Relaxed crystal structures

Cs2HgBr4 (P21/c), relaxed in r2SCAN+rVV10:
{"group": "P2_1/c", "cell": {"a": 7.7, "b": 10.196, "c": 15.777, "beta": 117.69}, "sites": [["Cs", "4e", 0.0549, 0.0087, 0.3284], ["Cs", "4e", 0.3787, 0.1082, 0.1105], ["Hg", "4e", 0.3313, 0.7153, 0.0723], ["Br", "4e", 0.1145, 0.6633, 0.4094], ["Br", "4e", 0.2236, 0.6927, 0.6978], ["Br", "4e", 0.3162, 0.1832, 0.8691], ["Br", "4e", 0.327, 0.0386, 0.5852]]}

Cs2SrBr4 (Pbam), relaxed in r2SCAN+rVV10:
{"group": "Pbam", "cell": {"a": 8.951, "b": 13.783, "c": 4.775}, "sites": [["Cs", "4h", 0.0745, 0.3253, 0.5], ["Sr", "2a", 0, 0, 0], ["Br", "4h", 0.2062, 0.0564, 0.5], ["Br", "4g", 0.3619, 0.3025, 0]]}

Cs2MnBr4 (Pnma), relaxed in r2SCAN+rVV10:
{"group": "Pnma", "cell": {"a": 10.214, "b": 7.69, "c": 13.463}, "sites": [["Cs", "4c", 0.1307, 0.25, 0.0966], ["Cs", "4c", 0.9764, 0.25, 0.6676], ["Mn", "4c", 0.231, 0.25, 0.4223], ["Br", "4c", 0.9901, 0.25, 0.3971], ["Br", "4c", 0.3159, 0.25, 0.5951], ["Br", "8d", 0.3297, -0.0093, 0.3444]]}

Cs2BaBr4 (Pbam), relaxed in r2SCAN+rVV10:
{"group": "Pbam", "cell": {"a": 8.909, "b": 13.79, "c": 5.067}, "sites": [["Cs", "4h", 0.0753, 0.3199, 0.5], ["Ba", "2a", 0, 0, 0], ["Br", "4h", 0.2152, 0.0532, 0.5], ["Br", "4g", 0.3523, 0.2915, 0]]}

Cs2BaBr4 (Cc), relaxed in r2SCAN+rVV10:
{"group": "Cc", "cell": {"a": 10.263, "b": 14.638, "c": 8.904, "beta": 126.5}, "sites": [["Cs", "4a", 0.3125, 0.0606, 0.125], ["Cs", "4a", 0.7254, 0.8745, 0.2114], ["Ba", "4a", 0.9234, 0.1825, 0.3588], ["Br", "4a", -0.0206, 0.0005, 0.1264], ["Br", "4a", 0.597, 0.2589, 0.3105], ["Br", "4a", 0.7975, 0.6827, 0.4943], ["Br", "4a", 0.5762, 0.0966, -0.0075]]}

Cs2BaBr4 (P-4), relaxed in r2SCAN+rVV10:
{"group": "P-4", "cell": {"a": 10.253, "c": 10.275}, "sites": [["Cs", "1a", 0, 0, 0], ["Cs", "1d", 0.5, 0.5, 0.5], ["Cs", "2g", 0, 0.5, 0.269], ["Cs", "4h", 0.8629, 0.7674, 0.6205], ["Ba", "4h", 0.3751, 0.2394, 0.1254], ["Br", "4h", 0.0861, 0.3407, 0.9481], ["Br", "4h", 0.5683, 0.8242, 0.4262], ["Br", "4h", 0.4383, 0.3321, 0.8259], ["Br", "4h", 0.8992, 0.8266, 0.2786]]}
